Relaxed structures from a DFT study of a Si dangling bond (backed by three O) near the interface of SiO2 on Si(001)

They can include metastable forms and reference structures, such as a clean host or a free molecule. Learned potentials proposed many of the starting structures, and made any amorphous part.

A periodic cell (H5O86Si166, charge -1), relaxed in r2SCAN:
257
Lattice="12.1738 0 0 0 12.1738 0 -0.3008 0.1299 29.8115" pbc="T T T"
O 0.976 8.322 0.006
O 5.977 6.063 0.1
Si 9.373 11.245 0.103
O 3.826 1.386 0.209
Si 2.471 8.952 0.397
Si 2.276 0.914 0.528
O 10.431 10.084 0.475
Si 4.486 5.544 0.63
Si 11.74 7.672 0.638
Si 7.128 10.562 0.621
Si 5.305 1.924 0.688
Si 11.918 3.908 0.726
Si 7.466 6.611 0.665
Si 9.57 3.279 0.893
O 9.889 0.296 1.014
Si 2.334 10.98 1.682
Si 3.527 7.337 1.815
Si 6.127 0.078 1.915
Si 1.127 2.429 1.936
Si 7.212 8.584 1.926
Si 10.918 9.43 1.922
Si 8.421 4.962 2.032
Si 12.113 5.863 1.987
Si 4.831 3.733 2.066
Si 9.673 1.389 2.217
Si 4.185 11.561 3.143
Si 5.332 8.008 3.235
Si 0.523 10.418 3.163
Si 2.926 3.138 3.309
Si 1.776 6.641 3.258
Si 9.046 9.092 3.327
Si 7.812 0.688 3.43
Si 11.594 1.781 3.444
Si 6.65 4.283 3.409
Si 10.254 5.553 3.385
Si 1.131 8.549 4.542
Si 3.552 1.22 4.56
Si 5.998 6.179 4.64
Si 4.759 9.803 4.626
Si 10.882 3.676 4.691
Si 2.372 4.915 4.719
Si 8.446 10.96 4.668
Si -0.042 12.11 4.722
Si 7.209 2.48 4.786
Si 9.657 7.343 4.758
Si 1.785 0.61 6.018
Si 5.335 1.836 6.021
Si 0.525 4.307 6.045
Si 4.206 5.53 6.038
Si 11.526 7.972 6.018
Si 2.935 9.159 5.972
Si 6.598 10.369 6.011
Si 10.265 11.558 6.046
Si 9.068 3.072 6.077
Si 7.804 6.737 6.058
Si 9.67 1.23 7.399
Si 1.145 2.457 7.369
Si 4.778 3.678 7.383
Si 8.43 4.904 7.412
Si -0.071 6.136 7.391
Si 3.569 7.356 7.378
Si 7.207 8.561 7.41
Si 10.881 9.757 7.418
Si 2.36 10.967 7.383
Si 5.986 12.196 7.38
Si 7.821 0.642 8.736
Si 11.494 1.86 8.744
Si 2.956 3.083 8.743
Si 10.27 5.525 8.748
Si 1.754 6.729 8.749
Si 6.6 4.276 8.759
Si 5.389 7.943 8.77
Si 9.043 9.148 8.773
Si 0.531 10.396 8.759
Si 4.173 11.576 8.752
Si -0.077 0.056 10.119
Si 3.56 1.251 10.097
Si 7.229 2.463 10.117
Si 10.894 3.696 10.107
Si 2.371 4.903 10.117
Si 5.984 6.097 10.136
Si 9.634 7.307 10.136
Si 1.122 8.55 10.095
Si 4.784 9.769 10.123
Si 8.431 11.001 10.103
Si 2.946 9.139 11.448
Si 1.742 0.665 11.485
Si 5.388 1.853 11.455
Si 9.058 3.11 11.469
Si 0.562 4.282 11.476
Si 4.168 5.499 11.527
Si 7.81 6.685 11.513
Si 11.474 7.929 11.459
Si 6.608 10.404 11.47
Si 10.253 11.633 11.458
Si 5.992 0.058 12.839
Si 9.671 1.305 12.825
Si -0.042 6.107 12.816
Si 7.181 8.554 12.797
Si 10.823 9.771 12.767
Si 2.33 10.964 12.772
Si 1.182 2.489 12.895
Si 4.805 3.644 12.863
Si 8.438 4.871 12.924
Si 3.529 7.35 12.865
Si 8.983 9.209 14.127
Si 0.491 10.328 14.085
Si 4.135 11.557 14.14
Si 7.823 0.767 14.176
Si 11.487 1.914 14.212
Si 10.344 5.524 14.195
Si 5.368 7.986 14.182
Si 3.043 3.012 14.296
Si 6.579 4.232 14.297
Si 1.729 6.694 14.259
Si 9.707 7.416 15.45
Si 8.355 11.077 15.443
Si -0.106 12.161 15.408
Si 5.971 6.17 15.508
Si 3.593 1.105 15.636
Si 10.917 3.724 15.642
Si 2.499 4.889 15.615
Si 1.042 8.551 15.556
Si 4.765 9.791 15.567
Si 7.14 2.401 15.779
Si 7.932 6.615 16.683
Si 10.274 11.452 16.716
Si 1.764 0.114 16.803
Si 2.813 9.355 16.83
Si 6.427 10.95 16.793
Si 8.892 3.576 16.91
Si 0.67 4.336 16.945
Si 11.247 8.473 16.895
Si 5.52 1.062 17.039
Si 4.297 5.576 17.03
O 8.308 5.093 17.156
O 10.728 9.971 17.249
O 2.289 10.824 17.301
O 0.389 5.806 17.589
H 4.792 4.338 17.704
H 10.034 0.17 17.881
O 7.832 7.644 17.942
O 3.027 8.395 18.144
O 1.219 0.797 18.169
O 0.994 3.373 18.217
O 6.891 10.177 18.175
O 9.267 3.141 18.443
O 11.343 7.864 18.404
Si 4.113 7.299 18.672
Si 6.994 8.7 18.838
Si 11.755 6.379 18.869
O 5.5 8.104 18.936
Si 1.56 2.099 19.05
O 10.428 5.492 19.072
Si 4.531 1.291 19.247
O 3.165 2.223 19.209
Si 9.682 4.175 19.636
O 4.202 11.979 19.741
O 0.538 6.42 20.148
O 3.723 6.655 20.112
O 5.572 2.12 20.186
O 7.772 8.846 20.239
O 0.753 1.97 20.444
O 8.389 4.672 20.437
O 10.734 3.411 20.554
O 6.072 5.782 20.82
Si 3.237 11.221 21.02
O 10.555 0.856 21.136
O 7.98 1.507 21.061
Si 11.516 2.169 21.196
O 8.628 11.17 21.175
Si 4.68 6.395 21.407
Si 6.511 2.03 21.496
Si 7.246 4.941 21.528
H 1.932 8.886 21.465
Si 8.14 9.681 21.58
Si 9.063 0.466 21.656
Si 0.677 6.972 21.663
O 4.477 10.311 21.759
O 1.876 8.011 21.896
O 11.413 7.594 22.05
O 3.285 0.377 22.103
O 6.69 3.529 22.093
O 5.017 7.744 22.207
O 4.029 5.25 22.348
O 9.358 9.05 22.408
O 6.863 9.646 22.544
O 5.85 1.066 22.619
O 0.93 5.669 22.593
Si 5.282 9.288 22.646
O 11.775 2.604 22.735
O 7.777 5.822 22.784
Si 4.286 1.086 23.113
O 3.904 2.668 23.151
O 9.986 4.559 23.196
Si 10.471 8.215 23.185
O 9.004 0.604 23.273
Si 3.914 4.203 23.575
Si 11.024 3.505 23.848
Si 8.978 5.647 23.847
Si 1.143 5.301 24.143
O 9.761 7.041 24.061
O 11.338 9.119 24.222
O 2.51 4.489 24.327
O 4.972 9.404 24.255
O 11.263 0.205 24.474
O 4.214 0.415 24.612
Si 9.84 0.957 24.597
O -0.05 4.339 24.688
O 5.086 4.471 24.679
O 10.139 2.534 24.79
O 1.167 6.665 25
O 1.671 11.95 24.951
O 4.806 7.011 25.166
O 8.439 5.119 25.272
Si 5.435 8.467 25.479
O 7.064 8.442 25.637
Si 0.205 12.125 25.601
Si 3.084 12.241 25.703
Si 11.194 9.342 25.825
O 9.04 0.471 25.897
Si 4.971 5.568 25.86
O 9.597 9.386 26.075
O -0.254 10.721 26.311
Si 1.135 7.349 26.456
O 2.268 8.502 26.51
O 0.308 1.287 26.562
O 11.875 8.098 26.634
Si 8.086 9.238 26.612
O 2.909 1.355 26.694
Si 7.782 5.053 26.735
O 3.329 10.979 26.689
O 3.72 5.181 26.791
O 6.306 5.701 26.756
O 7.474 10.729 26.808
O 4.827 8.93 26.92
O 7.507 3.521 27.171
Si 3.333 9.467 27.245
Si 8.275 12.083 27.176
Si 1.568 1.889 27.432
O 1.76 3.509 27.617
O 1.405 6.169 27.558
O 7.26 1.006 27.78
Si 2.491 4.966 27.799
O 8.748 5.854 27.771
O 8.198 8.468 28.033
Si 7.295 2.499 28.395
O 9.332 11.724 28.352
Si 8.75 7.139 28.79
O 3.014 9.403 28.84
O 1.29 1.175 28.869
H -0.156 4.283 29.13
O 5.9 2.621 29.232
H 6.038 10.475 29.191
O 3.148 5.138 29.281
O 10.277 7.405 29.334
O 8.564 2.775 29.355

A periodic cell (H5O86Si166, net moment 1 μB), relaxed in r2SCAN:
257
Lattice="12.1738 0 0 0 12.1738 0 -0.3008 0.1299 29.8115" pbc="T T T"
O 0.974 8.327 0.001
O 5.979 6.07 0.102
Si 9.366 11.251 0.109
O 3.818 1.389 0.211
Si 2.468 8.951 0.405
Si 2.267 0.924 0.539
O 10.425 10.09 0.476
Si 4.49 5.553 0.638
Si 11.735 7.678 0.632
Si 7.122 10.567 0.628
Si 5.296 1.923 0.698
Si 11.915 3.91 0.73
Si 7.467 6.617 0.671
Si 9.567 3.285 0.892
O 9.884 0.307 1.01
Si 2.329 10.983 1.681
Si 3.525 7.341 1.824
Si 6.12 0.08 1.923
Si 1.122 2.435 1.948
Si 7.21 8.59 1.931
Si 10.914 9.433 1.922
Si 8.42 4.966 2.034
Si 12.108 5.869 1.983
Si 4.828 3.737 2.07
Si 9.668 1.396 2.217
Si 4.18 11.562 3.147
Si 5.332 8.011 3.241
Si 0.52 10.419 3.164
Si 2.924 3.142 3.315
Si 1.771 6.642 3.26
Si 9.046 9.095 3.33
Si 7.811 0.69 3.433
Si 11.587 1.784 3.448
Si 6.649 4.285 3.411
Si 10.254 5.556 3.386
Si 1.129 8.551 4.543
Si 3.55 1.221 4.563
Si 5.997 6.18 4.643
Si 4.757 9.805 4.63
Si 10.881 3.68 4.694
Si 2.369 4.919 4.723
Si 8.447 10.963 4.67
Si -0.044 12.111 4.723
Si 7.209 2.483 4.789
Si 9.657 7.345 4.76
Si 1.784 0.611 6.019
Si 5.336 1.836 6.022
Si 0.525 4.308 6.048
Si 4.206 5.531 6.04
Si 11.526 7.973 6.02
Si 2.934 9.158 5.974
Si 6.599 10.37 6.013
Si 10.265 11.559 6.048
Si 9.069 3.074 6.08
Si 7.805 6.738 6.06
Si 9.672 1.23 7.4
Si 1.146 2.456 7.37
Si 4.779 3.678 7.384
Si 8.432 4.905 7.415
Si -0.07 6.137 7.393
Si 3.57 7.356 7.38
Si 7.208 8.561 7.411
Si 10.882 9.758 7.42
Si 2.36 10.967 7.383
Si 5.988 12.196 7.381
Si 7.825 0.64 8.736
Si 11.497 1.859 8.746
Si 2.959 3.08 8.742
Si 6.602 4.274 8.761
Si 10.272 5.524 8.751
Si 1.755 6.728 8.75
Si 5.391 7.941 8.77
Si 9.045 9.147 8.775
Si 0.533 10.395 8.76
Si 4.174 11.574 8.751
Si -0.073 0.055 10.121
Si 3.563 1.248 10.095
Si 7.234 2.46 10.117
Si 10.898 3.694 10.109
Si 2.373 4.901 10.115
Si 5.988 6.095 10.135
Si 9.638 7.307 10.139
Si 1.124 8.55 10.097
Si 4.786 9.767 10.121
Si 8.436 10.999 10.104
Si 2.949 9.139 11.448
Si 1.747 0.662 11.486
Si 5.392 1.847 11.45
Si 9.063 3.105 11.47
Si 0.568 4.279 11.476
Si 4.17 5.497 11.524
Si 7.815 6.681 11.512
Si 11.48 7.928 11.463
Si 6.611 10.397 11.467
Si 10.259 11.627 11.46
Si 9.681 1.299 12.826
Si -0.033 6.103 12.816
Si 7.188 8.55 12.795
Si 10.832 9.768 12.774
Si 2.333 10.962 12.775
Si 5.996 12.225 12.834
Si 1.186 2.485 12.897
Si 4.808 3.639 12.855
Si 8.446 4.867 12.923
Si 3.532 7.349 12.861
Si 8.99 9.199 14.128
Si 0.5 10.326 14.097
Si 4.141 11.553 14.14
Si 7.83 0.749 14.166
Si 11.496 1.904 14.218
Si 10.355 5.514 14.194
Si 5.373 7.981 14.175
Si 3.051 3.013 14.293
Si 6.579 4.228 14.285
Si 1.736 6.697 14.259
Si 9.721 7.404 15.446
Si 8.369 11.068 15.445
Si -0.099 12.155 15.427
Si 5.978 6.166 15.5
Si 3.59 1.103 15.636
Si 10.925 3.714 15.644
Si 2.506 4.891 15.611
Si 1.051 8.547 15.568
Si 4.774 9.784 15.562
Si 7.154 2.396 15.754
Si 7.944 6.593 16.664
Si 10.28 11.442 16.731
Si 1.774 0.106 16.818
Si 2.83 9.355 16.831
Si 6.442 10.93 16.789
Si 8.893 3.556 16.898
Si 0.683 4.324 16.936
Si 11.251 8.466 16.899
Si 5.542 1.054 17.004
Si 4.307 5.573 17.028
O 8.294 5.066 17.146
O 10.732 9.961 17.268
O 2.322 10.824 17.335
O 0.404 5.785 17.604
H 4.799 4.349 17.73
H 10.035 0.157 17.898
O 7.846 7.626 17.925
O 1.261 0.768 18.216
O 1.036 3.355 18.205
O 3.064 8.423 18.174
O 6.89 10.163 18.186
O 9.239 3.105 18.437
O 11.35 7.848 18.409
Si 4.142 7.302 18.665
Si 11.717 6.347 18.849
Si 7.027 8.679 18.827
O 10.377 5.471 18.996
O 5.534 8.081 18.974
Si 1.583 2.098 19.058
Si 4.611 1.36 19.202
O 3.196 2.197 19.243
Si 9.674 4.153 19.606
O 4.343 12.025 19.794
O 3.713 6.718 20.143
O 5.62 2.15 20.198
O 0.431 6.327 20.179
O 7.83 8.816 20.22
O 8.4 4.644 20.442
O 0.791 1.985 20.466
O 10.765 3.424 20.511
O 6.066 5.723 20.802
Si 3.465 11.391 21.041
O 10.591 0.877 21.14
O 8.002 1.479 21.072
H 2.409 7.969 21.1
O 8.712 11.152 21.127
Si 11.538 2.201 21.196
Si 4.702 6.358 21.399
Si 6.554 2.036 21.514
Si 7.268 4.93 21.533
Si 8.126 9.702 21.541
Si 9.108 0.447 21.648
Si 0.548 6.932 21.669
O 4.226 10.109 21.681
O 1.729 8.026 21.78
O 6.731 3.522 22.132
O 11.327 7.639 22.059
O 3.348 0.36 22.194
O 5.064 7.702 22.208
O 4 5.245 22.333
O 6.733 9.819 22.341
O 9.211 9.039 22.517
O 5.865 1.074 22.633
O 0.784 5.661 22.643
Si 5.242 9.26 22.6
O 11.775 2.648 22.733
O 7.776 5.849 22.768
Si 4.339 1.137 23.206
O 3.903 2.686 23.172
O 9.967 4.574 23.203
Si 10.401 8.235 23.225
O 9.02 0.541 23.264
Si 3.876 4.231 23.59
Si 10.995 3.512 23.859
Si 8.954 5.654 23.862
O 9.741 7.04 24.109
Si 1.076 5.3 24.183
O 11.297 9.147 24.226
O 4.978 9.43 24.198
O 2.455 4.493 24.301
O 11.29 0.237 24.461
Si 9.841 0.936 24.59
O 4.246 0.447 24.676
O -0.096 4.324 24.745
O 5.045 4.509 24.683
O 10.089 2.523 24.756
O 1.14 6.666 25.028
O 1.694 11.995 24.957
O 4.804 7.05 25.132
O 8.384 5.112 25.265
Si 5.434 8.504 25.453
O 7.061 8.489 25.6
Si 0.218 12.159 25.603
Si 11.181 9.378 25.835
Si 3.085 12.274 25.753
O 9.054 0.442 25.889
Si 4.945 5.618 25.861
O 9.587 9.427 26.091
O -0.244 10.752 26.301
Si 1.118 7.375 26.478
O 2.262 8.52 26.501
O 0.313 1.319 26.561
O 11.864 8.135 26.639
Si 8.072 9.261 26.614
O 2.91 1.394 26.724
Si 7.748 5.072 26.742
O 3.31 11.003 26.722
O 3.675 5.252 26.769
O 6.279 5.744 26.753
O 7.451 10.746 26.813
O 4.82 8.972 26.881
O 7.458 3.549 27.18
Si 8.273 12.091 27.18
Si 3.324 9.479 27.253
Si 1.558 1.927 27.452
O 1.75 3.547 27.613
O 1.382 6.206 27.59
O 7.265 1.031 27.757
Si 2.475 5.005 27.812
O 8.734 5.87 27.757
O 8.171 8.467 28.017
Si 7.284 2.513 28.401
O 9.323 11.727 28.355
Si 8.741 7.149 28.788
O 3.021 9.386 28.842
O 1.275 1.208 28.88
H -0.159 4.28 29.133
O 5.892 2.613 29.24
H 6.033 10.48 29.196
O 8.562 2.793 29.345
O 3.158 5.154 29.276
O 10.271 7.421 29.32

A periodic cell (H5O86Si166, charge +1), relaxed in r2SCAN:
257
Lattice="12.1738 0 0 0 12.1738 0 -0.3008 0.1299 29.8115" pbc="T T T"
O 0.978 8.324 0.006
O 5.98 6.071 0.103
Si 9.367 11.253 0.114
O 3.798 1.393 0.208
Si 2.467 8.954 0.413
O 10.423 10.088 0.473
Si 2.252 0.925 0.558
Si 7.119 10.57 0.629
Si 5.278 1.919 0.704
Si 11.908 3.912 0.734
Si 4.494 5.556 0.655
Si 7.463 6.619 0.689
Si 11.743 7.68 0.652
Si 9.56 3.282 0.898
O 9.888 0.307 1.014
Si 2.324 10.983 1.69
Si 3.526 7.345 1.831
Si 6.111 0.08 1.925
Si 7.205 8.595 1.937
Si 10.911 9.439 1.925
Si 1.113 2.441 1.959
Si 8.415 4.962 2.042
Si 12.108 5.866 1.994
Si 4.823 3.735 2.078
Si 9.665 1.394 2.223
Si 5.329 8.015 3.247
Si 0.514 10.421 3.169
Si 4.174 11.562 3.152
Si 2.918 3.144 3.322
Si 1.77 6.643 3.265
Si 9.043 9.097 3.332
Si 7.803 0.691 3.433
Si 6.644 4.283 3.417
Si 10.249 5.555 3.391
Si 11.58 1.786 3.457
Si 1.123 8.552 4.545
Si 3.544 1.222 4.566
Si 5.991 6.18 4.644
Si 4.75 9.807 4.635
Si 10.873 3.681 4.699
Si 2.365 4.92 4.729
Si 8.44 10.964 4.67
Si 12.125 12.112 4.727
Si 7.203 2.48 4.793
Si 9.65 7.345 4.76
Si 1.778 0.611 6.021
Si 5.329 1.835 6.024
Si 0.518 4.308 6.049
Si 4.201 5.532 6.043
Si 11.519 7.973 6.019
Si 2.926 9.158 5.974
Si 6.593 10.372 6.013
Si 10.257 11.56 6.047
Si 9.061 3.074 6.082
Si 7.798 6.738 6.059
Si 9.664 1.23 7.399
Si 1.139 2.457 7.369
Si 4.772 3.678 7.384
Si 8.422 4.906 7.413
Si 12.095 6.137 7.39
Si 3.561 7.357 7.379
Si 7.199 8.561 7.408
Si 10.874 9.758 7.416
Si 2.354 10.967 7.383
Si 5.981 12.196 7.382
Si 7.816 0.641 8.735
Si 11.489 1.859 8.742
Si 2.951 3.08 8.741
Si 10.263 5.525 8.746
Si 1.745 6.727 8.746
Si 6.593 4.275 8.759
Si 5.381 7.943 8.767
Si 9.037 9.147 8.768
Si 0.525 10.394 8.755
Si 4.167 11.573 8.75
Si -0.082 0.053 10.113
Si 3.553 1.246 10.092
Si 7.223 2.462 10.115
Si 10.887 3.695 10.101
Si 2.362 4.901 10.111
Si 5.976 6.098 10.13
Si 9.63 7.309 10.131
Si 1.113 8.548 10.09
Si 4.778 9.766 10.12
Si 8.427 10.997 10.097
Si 5.38 1.849 11.448
Si 2.937 9.134 11.44
Si 10.251 11.621 11.449
Si 1.735 0.661 11.48
Si 9.055 3.105 11.463
Si 0.554 4.281 11.467
Si 4.158 5.5 11.518
Si 7.806 6.687 11.499
Si 11.469 7.928 11.457
Si 6.605 10.397 11.463
Si 9.672 1.291 12.809
Si 4.79 3.644 12.849
Si -0.044 6.104 12.809
Si 7.184 8.551 12.79
Si 10.822 9.768 12.77
Si 2.314 10.955 12.762
Si 5.987 12.226 12.827
Si 1.166 2.486 12.883
Si 8.439 4.875 12.905
Si 3.518 7.349 12.857
Si 8.985 9.196 14.128
Si 0.488 10.321 14.096
Si 4.125 11.544 14.116
Si 7.828 0.746 14.155
Si 11.48 1.889 14.204
Si 10.342 5.518 14.182
Si 5.365 7.981 14.161
Si 3.02 3.027 14.278
Si 6.573 4.242 14.261
Si 1.721 6.702 14.257
Si 9.725 7.405 15.449
Si 8.366 11.068 15.444
Si -0.112 12.148 15.427
Si 5.972 6.169 15.488
Si 4.76 9.781 15.546
Si 3.551 1.102 15.59
Si 10.895 3.701 15.613
Si 2.469 4.895 15.616
Si 1.037 8.547 15.575
Si 7.166 2.42 15.72
Si 7.939 6.606 16.651
Si 10.272 11.438 16.738
Si 1.768 0.091 16.81
Si 2.825 9.348 16.826
Si 6.427 10.927 16.768
Si 5.533 1.07 16.888
Si 8.886 3.577 16.902
Si 0.624 4.314 16.915
Si 11.246 8.464 16.923
Si 4.297 5.563 17.004
O 8.289 5.086 17.164
O 10.72 9.96 17.289
O 2.335 10.821 17.342
O 0.255 5.742 17.602
H 4.793 4.346 17.719
H 10.026 0.157 17.903
O 7.842 7.662 17.899
O 1.276 0.748 18.223
O 0.98 3.339 18.183
O 3.068 8.414 18.172
O 6.838 10.186 18.197
O 9.242 3.138 18.448
O 11.352 7.86 18.445
Si 4.144 7.283 18.639
Si 7.01 8.692 18.809
Si 11.659 6.345 18.883
Si 4.623 1.51 19.023
Si 1.555 2.101 19.032
O 5.535 8.057 18.979
O 10.269 5.56 19.129
O 3.177 2.247 19.199
Si 9.643 4.166 19.642
O 4.468 12.197 19.797
O 5.654 2.321 20.007
O 3.728 6.688 20.125
O 0.446 6.268 20.167
O 7.798 8.829 20.214
O 0.787 1.985 20.457
O 10.786 3.459 20.506
O 8.343 4.491 20.535
O 6.049 5.672 20.877
O 7.899 1.377 21.047
H 2.408 7.926 20.999
O 10.545 0.922 21.113
O 8.726 11.14 21.119
Si 11.535 2.22 21.183
Si 6.485 2.037 21.344
Si 4.365 11.859 21.338
Si 4.7 6.399 21.401
Si 8.238 9.655 21.525
Si 9.096 0.437 21.64
Si 7.218 4.84 21.611
Si 0.632 6.828 21.666
O 1.804 7.937 21.748
O 4.607 10.353 21.736
O 5.069 7.796 22.125
O 3.176 0.358 22.214
O 5.503 0.859 22.209
O 6.628 3.401 22.181
O 11.431 7.488 22.155
O 3.985 5.36 22.413
O 9.427 9.013 22.36
O 6.955 9.698 22.51
O 0.917 5.551 22.624
O 11.774 2.636 22.728
Si 5.416 9.268 22.662
O 7.722 5.731 22.857
O 3.944 2.781 23.111
Si 4.104 1.223 23.24
O 9.999 4.596 23.216
Si 10.48 8.183 23.229
O 8.995 0.569 23.251
Si 3.896 4.32 23.637
Si 11.007 3.506 23.86
Si 8.961 5.635 23.903
O 9.678 7.064 24.095
Si 1.104 5.269 24.197
O 11.333 9.116 24.241
O 5.033 9.425 24.225
O 2.488 4.468 24.388
O 11.274 0.235 24.463
Si 9.826 0.939 24.591
O 4.202 0.534 24.677
O 10.082 2.525 24.746
O -0.071 4.296 24.747
O 5.087 4.513 24.71
O 1.13 6.66 25.003
O 1.69 12.023 24.958
O 4.831 7.041 25.146
O 8.45 5.088 25.32
Si 5.468 8.488 25.492
O 7.09 8.47 25.622
Si 0.205 12.168 25.609
Si 11.203 9.369 25.846
Si 3.06 12.277 25.793
O 9.027 0.443 25.877
Si 4.987 5.621 25.904
O 9.609 9.428 26.092
O -0.226 10.752 26.297
Si 1.137 7.365 26.463
O 2.29 8.504 26.472
O 0.309 1.328 26.563
O 11.89 8.131 26.648
Si 8.101 9.252 26.634
O 3.342 10.978 26.683
O 2.901 1.379 26.768
Si 7.785 5.059 26.788
O 3.72 5.236 26.801
O 6.329 5.765 26.769
O 7.465 10.734 26.814
O 4.837 8.957 26.907
O 7.446 3.54 27.196
Si 8.27 12.088 27.189
Si 3.333 9.459 27.256
Si 1.541 1.931 27.484
O 1.761 3.546 27.615
O 1.409 6.194 27.563
O 7.251 1.023 27.752
Si 2.496 4.999 27.827
O 8.762 5.849 27.807
O 8.2 8.455 28.028
Si 7.271 2.499 28.417
O 9.328 11.736 28.355
Si 8.756 7.143 28.824
O 3.003 9.394 28.833
O 1.244 1.208 28.898
H -0.162 4.281 29.136
O 5.873 2.601 29.239
H 6.036 10.483 29.195
O 3.155 5.157 29.293
O 10.286 7.42 29.335
O 8.55 2.777 29.355
